Relaxed point defects in Si2PBC2 (Cmc21)

Each is one defect in a periodic cell, named by the atoms that it adds and removes. Nearby atoms may have rearranged, and its site needn't be the most stable one. Unless it was free, the lattice is the bulk crystal's, which may come from another functional.

One interstitial H atom (B16C32HP16Si32, charge +1), loosely relaxed in r2SCAN+rVV10:
97
Lattice="9.3154 5.3914 0 -9.3154 5.3914 0 0 5.3914 10.2697" pbc="T T T"
Si -3.083 3.592 0.007
Si 3.076 3.589 0.013
Si -7.738 6.287 0.008
Si -1.584 6.289 0.007
Si 1.577 6.287 0.011
Si -3.082 8.982 0.009
Si 3.074 8.983 0.011
B -0.013 3.564 1.84
B -4.659 6.246 1.849
B 4.65 6.248 1.85
C -3.139 3.608 1.931
C 3.128 3.605 1.94
C -7.81 6.309 1.944
C -1.527 6.309 1.93
C 1.518 6.303 1.934
C 7.769 6.295 1.917
B -0.006 8.944 1.85
C -3.143 8.999 1.933
C 3.129 9.002 1.936
P -0.045 1.769 2.435
P -4.661 4.457 2.497
P 4.652 4.46 2.498
P -0.004 7.155 2.497
Si -1.593 4.515 2.568
Si 1.574 4.505 2.573
Si -6.236 7.195 2.569
Si -3.08 7.202 2.575
Si 3.074 7.199 2.573
Si 6.228 7.201 2.569
Si -1.589 9.888 2.57
Si 1.573 9.895 2.568
H -8.157 7.404 4.313
B 0.007 7.231 4.416
B -4.658 9.929 4.416
B 4.659 9.929 4.416
B -0.047 12.682 4.371
C -1.547 4.512 4.496
C 1.514 4.481 4.502
C -6.157 7.167 4.513
C -3.126 7.189 4.499
C 3.147 7.177 4.499
C 6.219 7.181 4.497
C -1.519 9.87 4.499
C 1.516 9.866 4.499
P -0.041 3.7 5.076
P -4.627 6.324 5.072
Si -1.58 6.302 5.15
Si 1.589 6.285 5.148
P 4.674 6.325 5.068
Si -3.083 8.981 5.148
P -0.005 9.01 5.072
Si 3.092 8.966 5.149
Si 6.235 8.982 5.148
Si -6.234 8.985 5.159
Si -1.577 11.634 5.169
Si 1.696 11.571 5.22
B -0.002 8.942 6.988
B -4.656 11.641 6.986
B 4.661 11.637 6.988
B -0.005 14.34 6.986
C -1.523 6.304 7.07
C 1.524 6.303 7.069
C -6.183 9 7.074
C -3.137 8.999 7.069
C 3.135 8.999 7.07
C 6.181 8.997 7.068
C -1.518 11.692 7.07
C 1.52 11.692 7.08
P 0 7.153 7.637
P 4.659 9.849 7.639
P -4.658 9.852 7.637
P -0.007 12.552 7.635
Si -3.077 7.201 7.716
Si 3.077 7.197 7.716
Si -7.737 9.899 7.717
Si -1.583 9.887 7.717
Si 1.578 9.877 7.729
Si 7.728 9.898 7.716
Si -3.082 12.592 7.715
Si 3.089 12.597 7.722
C -3.141 7.184 9.635
B -0.004 7.239 9.555
C 3.132 7.182 9.639
C -7.797 9.879 9.639
B -4.662 9.932 9.554
C -1.528 9.881 9.634
C 1.521 9.878 9.64
B 4.654 9.932 9.556
C 7.788 9.876 9.634
C -3.137 12.574 9.635
B -0.002 12.63 9.55
C 3.131 12.574 9.637
P -0.007 9.033 10.195
P -4.66 11.721 10.199
P 4.655 11.722 10.201
P -0.004 14.419 10.2
Si 7.725 11.675 10.265

One interstitial H atom (B16C32HP16Si32, charge -1), loosely relaxed in r2SCAN+rVV10:
97
Lattice="9.3154 5.3914 0 -9.3154 5.3914 0 0 5.3914 10.2697" pbc="T T T"
Si -3.068 3.578 0.018
Si 3.084 3.58 0.019
Si -7.721 6.274 0.011
Si -1.569 6.278 0.013
Si 1.59 6.278 0.016
Si 7.745 6.276 0.015
Si -3.069 8.975 0.02
Si 3.092 8.974 0.02
B 4.658 6.234 1.841
B 0.015 3.544 1.85
C -3.12 3.594 1.933
C 3.143 3.593 1.94
B -4.644 6.235 1.862
C -7.774 6.289 1.926
C -1.512 6.299 1.929
C 1.534 6.295 1.937
C 7.805 6.296 1.931
B 0.011 8.941 1.86
C -3.12 8.992 1.944
C 3.152 8.989 1.943
P 0.021 1.753 2.497
P -4.636 4.446 2.526
P 4.666 4.447 2.504
P 0.008 7.149 2.505
Si -1.565 4.499 2.579
Si 1.591 4.495 2.589
Si -6.225 7.184 2.588
Si -3.064 7.191 2.586
Si 3.087 7.19 2.585
Si 6.236 7.18 2.565
Si -1.567 9.897 2.603
Si 1.597 9.886 2.587
C 6.131 7.135 4.446
B 0.01 7.242 4.425
B -4.654 9.91 4.421
B 4.716 9.895 4.444
B 0.045 12.617 4.391
C -1.496 4.518 4.469
C 1.539 4.481 4.505
C -6.158 7.163 4.509
C -3.118 7.181 4.508
C 3.135 7.172 4.506
C -1.511 9.905 4.519
C 1.546 9.87 4.509
P -0.004 3.621 5.066
P -4.63 6.303 5.069
Si -1.564 6.283 5.14
Si 1.585 6.277 5.144
P 4.654 6.308 5.055
Si -6.23 8.967 5.144
Si -3.055 8.99 5.147
P 0.004 9.037 5.069
Si 3.111 8.974 5.148
Si 1.596 11.668 5.142
Si 6.364 8.887 5.196
Si -1.579 11.789 5.18
H 7.687 8.062 5.794
B 0.009 8.934 6.989
B -4.65 11.628 6.982
B 4.666 11.632 6.99
B 0.011 14.331 6.99
C -1.515 6.295 7.069
C 1.532 6.293 7.071
C -6.167 8.988 7.071
C -3.123 8.988 7.074
C 3.139 8.989 7.076
C 6.164 9 7.11
C -1.516 11.66 7.105
C 1.532 11.685 7.071
P 0.009 7.144 7.633
P -4.646 9.841 7.635
P 0.003 12.534 7.642
Si -3.07 7.188 7.712
Si 3.088 7.187 7.712
P 4.655 9.846 7.651
Si -7.72 9.883 7.717
Si -1.567 9.876 7.725
Si 1.587 9.885 7.713
Si 7.737 9.883 7.719
Si -3.07 12.583 7.725
Si 3.086 12.582 7.712
C -3.128 7.17 9.637
B 0.011 7.225 9.553
C 3.147 7.172 9.639
C -7.777 9.869 9.642
B -4.646 9.923 9.556
C -1.513 9.862 9.646
C 1.532 9.869 9.639
B 4.658 9.924 9.564
C 7.801 9.87 9.644
C -3.128 12.563 9.648
B 0.013 12.62 9.559
C 3.142 12.567 9.637
P 0.011 9.014 10.206
P -4.647 11.711 10.212
P 4.66 11.709 10.203
P 0.011 14.411 10.209

One interstitial H atom (B16C32HP16Si32, atomic moments summing to 0.4 μB), relaxed in r2SCAN+rVV10:
97
Lattice="9.3154 5.3914 0 -9.3154 5.3914 0 0 5.3914 10.2697" pbc="T T T"
Si -3.083 3.588 0.015
Si 3.072 3.584 0.022
Si -7.74 6.277 0.009
Si -1.586 6.282 0.016
Si 1.574 6.279 0.022
Si 7.721 6.276 0.003
Si -3.084 8.976 0.018
Si 3.073 8.977 0.019
B -0.021 3.544 1.844
C -3.145 3.603 1.939
C 3.129 3.604 1.942
B -4.678 6.249 1.864
B 4.647 6.242 1.858
C -7.81 6.28 1.92
C -1.534 6.296 1.939
C 1.513 6.29 1.943
C 7.759 6.283 1.915
B -0.009 8.934 1.854
C -3.142 8.988 1.941
C 3.125 8.992 1.942
P -0.036 1.74 2.452
P -4.669 4.456 2.505
P 4.651 4.451 2.504
P -0.008 7.145 2.504
Si -1.591 4.499 2.581
Si 1.567 4.479 2.595
Si -6.278 7.204 2.603
Si -3.09 7.191 2.586
Si 3.067 7.189 2.584
Si 6.226 7.194 2.576
Si -1.589 9.885 2.576
Si 1.57 9.886 2.58
H -8.078 7.748 3.742
B 0.002 7.238 4.423
B -4.658 9.928 4.423
B 4.661 9.927 4.424
B 0.086 12.671 4.377
C -1.532 4.494 4.508
C 1.524 4.504 4.523
C -6.156 7.165 4.53
C -3.124 7.185 4.509
C 3.137 7.181 4.507
C 6.195 7.18 4.501
C -1.513 9.886 4.502
C 1.529 9.87 4.508
P -0.01 3.674 5.091
P -4.633 6.322 5.083
P 4.663 6.326 5.071
P 0.004 9.025 5.071
Si -1.577 6.291 5.153
Si 1.583 6.294 5.157
Si -6.236 8.978 5.16
Si -3.076 8.987 5.15
Si 3.086 8.975 5.153
Si 6.238 8.978 5.151
Si 1.616 11.646 5.183
Si -1.571 11.676 5.151
B -0.001 8.942 6.99
B -4.657 11.637 6.99
B 4.663 11.632 6.998
B -0.004 14.337 6.999
C -1.523 6.3 7.075
C 1.524 6.305 7.078
C -6.181 8.995 7.08
C -3.136 8.996 7.072
C 3.135 8.998 7.076
C 6.181 8.993 7.073
C -1.519 11.692 7.068
C 1.527 11.686 7.088
P -0.001 7.153 7.64
P -4.658 9.848 7.642
P 4.66 9.845 7.645
P 0.001 12.544 7.64
Si -3.079 7.197 7.72
Si 3.079 7.198 7.72
Si -7.736 9.894 7.719
Si -1.583 9.891 7.716
Si 1.579 9.885 7.727
Si 7.73 9.891 7.721
Si -3.079 12.585 7.719
Si 3.082 12.587 7.727
C -3.143 7.18 9.639
B -0.008 7.231 9.556
C 3.13 7.179 9.641
C -7.796 9.87 9.638
B -4.663 9.929 9.56
C -1.53 9.876 9.636
C 1.518 9.87 9.645
B 4.652 9.927 9.562
C 7.785 9.869 9.639
C -3.14 12.568 9.643
B -0.004 12.623 9.557
C 3.128 12.568 9.647
P -0.01 9.024 10.203
P -4.665 11.718 10.213
P 4.652 11.718 10.21
P -0.003 14.413 10.205
